Relaxed structures from a DFT study of an O vacancy near the interface of SiO2 on Si(001) (model 2)

They can include metastable forms and reference structures, such as a clean host or a free molecule. Learned potentials proposed many of the starting structures, and made any amorphous part.

A reaction's end (H7O83Si167, charge +1), relaxed in HSE06:
257
Lattice="12.1738 0 0 0 12.1738 0 0.0833 -0.0539 29.9199" pbc="T T T"
H 12.086 8.177 0.078
Si 9.033 6.95 0.238
Si 7.021 10.753 0.565
Si 4.088 5.261 0.692
O 7.823 7.935 0.697
Si 0.921 0.417 0.842
O 8.58 5.581 0.966
Si 10.034 3.018 1.113
O 3.878 6.811 1.095
Si 11.131 7.759 1.116
H 3.51 1.233 1.19
Si 12.167 4.105 1.244
O 2.034 11.441 1.172
Si 4.898 1.76 1.254
Si 10.901 11.65 1.292
O 2.975 9.113 1.911
Si 7.3 8.853 1.967
Si 6.143 0.059 2.236
Si 1.116 2.349 2.312
Si 8.72 4.599 2.265
Si 4.73 3.768 2.387
Si 3.53 7.667 2.438
Si 9.91 1.16 2.504
Si 12.032 6.078 2.485
Si 10.979 9.66 2.49
Si 2.503 10.576 2.475
Si 5.574 8.021 3.531
Si 6.724 4.285 3.558
Si 9.017 9.203 3.641
Si 4.345 11.509 3.631
Si 7.92 0.674 3.655
Si 2.944 3.019 3.689
Si 1.779 6.691 3.717
Si 10.259 5.472 3.845
Si 0.623 10.234 3.844
Si 11.636 1.828 3.89
Si 6.118 6.143 4.911
Si 3.668 1.179 4.983
Si 7.297 2.492 5.006
Si 4.928 9.733 5.035
Si 8.481 11.01 5.033
Si 2.379 4.853 5.058
Si 9.625 7.368 5.06
Si 0.036 12.12 5.14
Si 10.962 3.67 5.173
Si 1.21 8.444 5.182
Si 4.278 5.497 6.314
Si 1.884 0.58 6.423
Si 5.475 1.847 6.357
Si 9.102 3.05 6.435
Si 7.843 6.723 6.416
Si 11.487 7.906 6.442
Si 3.09 9.114 6.412
Si 6.694 10.381 6.417
Si 10.324 11.557 6.413
Si 0.608 4.288 6.494
Si 6.085 0.033 7.745
Si 4.871 3.678 7.718
Si 3.67 7.292 7.746
Si 9.729 1.211 7.768
Si 1.242 2.415 7.773
Si 8.491 4.892 7.767
Si 12.133 6.109 7.82
Si 7.27 8.554 7.775
Si 10.927 9.748 7.789
Si 2.473 10.94 7.781
Si 7.91 0.606 9.114
Si 11.576 1.796 9.117
Si 3.058 3.055 9.114
Si 6.677 4.27 9.121
Si 1.824 6.738 9.117
Si 5.453 7.944 9.128
Si 9.097 9.147 9.133
Si 0.61 10.356 9.117
Si 4.284 11.596 9.123
Si 10.308 5.484 9.153
Si 2.438 4.898 10.444
Si 12.184 -0.018 10.513
Si 3.655 1.225 10.494
Si 7.272 2.411 10.462
Si 10.934 3.621 10.453
Si 6.091 6.125 10.46
Si 9.717 7.34 10.488
Si 1.22 8.558 10.501
Si 4.87 9.784 10.488
Si 8.52 10.976 10.498
Si 9.106 2.981 11.795
Si 0.596 4.275 11.764
Si 4.272 5.507 11.797
Si 7.895 6.756 11.838
Si 11.536 7.97 11.845
Si 6.69 10.4 11.848
Si 1.845 0.587 11.874
Si 5.469 1.818 11.867
Si 3.04 9.218 11.851
Si 10.354 11.537 11.881
Si 1.24 2.477 13.118
Si 8.472 4.84 13.06
Si 12.122 6.096 13.102
Si 3.703 7.369 13.108
Si 9.701 1.179 13.213
Si 4.893 3.694 13.166
Si 7.359 8.624 13.211
Si 6.015 -0.016 13.266
Si 10.98 9.749 13.324
Si 2.421 10.96 13.343
Si 1.814 6.771 14.325
Si 11.594 1.857 14.439
Si 10.256 5.427 14.41
Si 3.064 3.082 14.476
Si 6.739 4.267 14.521
Si 5.525 7.983 14.489
Si 7.856 0.548 14.59
Si 9.142 9.187 14.706
Si 4.241 11.534 14.748
Si 0.593 10.378 14.772
Si 2.508 5.028 15.659
Si 10.958 3.66 15.784
Si 6.367 6.217 15.774
Si 9.399 7.101 15.825
Si 3.631 1.334 15.938
Si 7.376 2.448 15.877
Si 12.154 0.205 15.987
Si 1.177 8.352 15.95
Si 4.857 9.592 16.086
Si 8.481 11.008 16.13
O 7.886 6.657 16.416
Si 0.5 4.789 16.915
Si 11.614 6.976 16.926
Si 4.235 6.059 16.958
Si 10.103 0.293 17.184
Si 5.514 1.987 17.202
Si 9.348 2.613 17.18
Si 1.723 1.15 17.305
Si 3.23 8.224 17.251
Si 6.741 9.992 17.514
O 5.232 3.33 18.068
O 5.902 0.842 18.282
H 2.081 0.168 18.357
Si 1.364 3.273 18.47
Si 4.256 4.474 18.648
O 9.154 3.341 18.658
O 11.519 7.486 18.679
O 10.524 9.957 18.752
O 2.959 8.48 18.863
O 2.812 3.816 18.991
Si 5.952 11.588 19.017
H 0.191 7.431 19.168
O 8.95 7.894 19.227
Si 10.623 11.532 19.23
Si 7.367 8.43 19.282
O 6.338 7.183 19.513
Si 10.395 8.537 19.455
O 4.482 11.253 19.616
O 0.443 3.102 19.784
O 12.118 11.782 19.817
O 4.913 4.992 20.027
Si 8.93 3.111 20.249
O 6.949 11.648 20.289
O 9.575 11.781 20.44
O 8.034 1.794 20.459
Si 2.936 8.292 20.469
H 7.313 9.226 20.525
Si 5.435 6.389 20.627
O 2.363 0.023 20.828
O 1.402 7.814 20.834
O 11.033 8.632 20.908
Si 8.179 0.264 20.956
O 10.336 2.81 20.971
O 8.231 4.379 20.972
O 4.11 7.285 20.959
Si 3.64 11.212 20.99
Si 0.783 -0.021 21.16
Si 11.921 2.806 21.201
O 3.131 9.696 21.212
O 0.266 1.384 21.737
Si 12.219 7.898 21.755
O 6.354 5.975 21.897
O 11.683 6.391 21.86
O 4.554 11.608 22.245
O 0.097 3.887 22.324
Si 7.339 4.735 22.293
O 0.584 11.03 22.273
H 8.129 0.152 22.413
O 6.552 3.387 22.726
Si 11.981 5.3 23.013
O 0.168 8.678 23.151
O 8.246 5.172 23.562
Si 12.217 10.255 23.561
O 4.979 1.522 23.701
Si 4.609 -0.038 23.77
O 1.121 5.821 23.76
O 10.692 10.726 23.805
Si 6.088 2.616 24.076
O 10.782 5.311 24.065
O 3.157 11.906 24.436
Si 9.392 4.775 24.643
O 5.72 11.371 24.635
O 7.319 1.861 24.82
O 9.542 3.167 24.766
O 8.201 10.6 24.797
O 0.965 10.534 24.855
O 5.43 3.714 25.044
O 3.216 5.237 25.019
O 5.603 6.326 24.966
O 6.309 8.854 24.98
Si 9.711 11.082 25.047
O 9.634 0.525 25.225
Si 1.639 5.423 25.228
Si 6.721 10.362 25.377
Si 8.812 1.904 25.458
Si 4.722 5.075 25.496
Si 2.379 10.997 25.512
O 0.954 4.001 25.636
Si 6.013 7.576 25.903
O 3.271 9.716 25.918
O 9.137 5.459 26.085
O 1.271 6.637 26.231
O 10.309 10.188 26.244
O 2.891 2.486 26.548
Si 1.36 2.929 26.792
O 7.325 7.229 26.774
O 0.43 1.58 26.855
O 4.797 7.883 26.918
O 2.126 11.79 26.888
O 8.738 2.201 27.038
O 6.658 10.53 27.001
O 4.719 5.124 27.109
H 3.593 2.605 27.192
Si 8.234 6.011 27.311
Si 3.704 8.99 27.309
O 12.005 8.516 27.521
Si 1.071 7.442 27.624
Si 11.118 9.887 27.599
Si 0.883 0.249 27.696
O 7.276 4.788 27.788
O 11.998 11.221 27.869
O 2.403 8.303 27.969
O 5.394 2.896 28.108
O 1.148 3.71 28.171
Si 5.739 4.486 28.168
O 5.474 0.274 28.296
O 4.42 10.025 28.337
Si 5.823 10.854 28.382
O 9.278 0.162 28.537
Si 8.847 1.72 28.561
O 9.111 6.578 28.551
O 0.886 6.288 28.758
O 9.996 9.802 28.784
Si 5.831 1.655 29.068
O 1.257 0.746 29.192
O 7.424 1.802 29.311
Si 1.282 4.802 29.33
O 9.829 2.665 29.426
O 5.448 5.122 29.611
Si 9.385 11.101 29.617
O 2.84 4.753 29.812
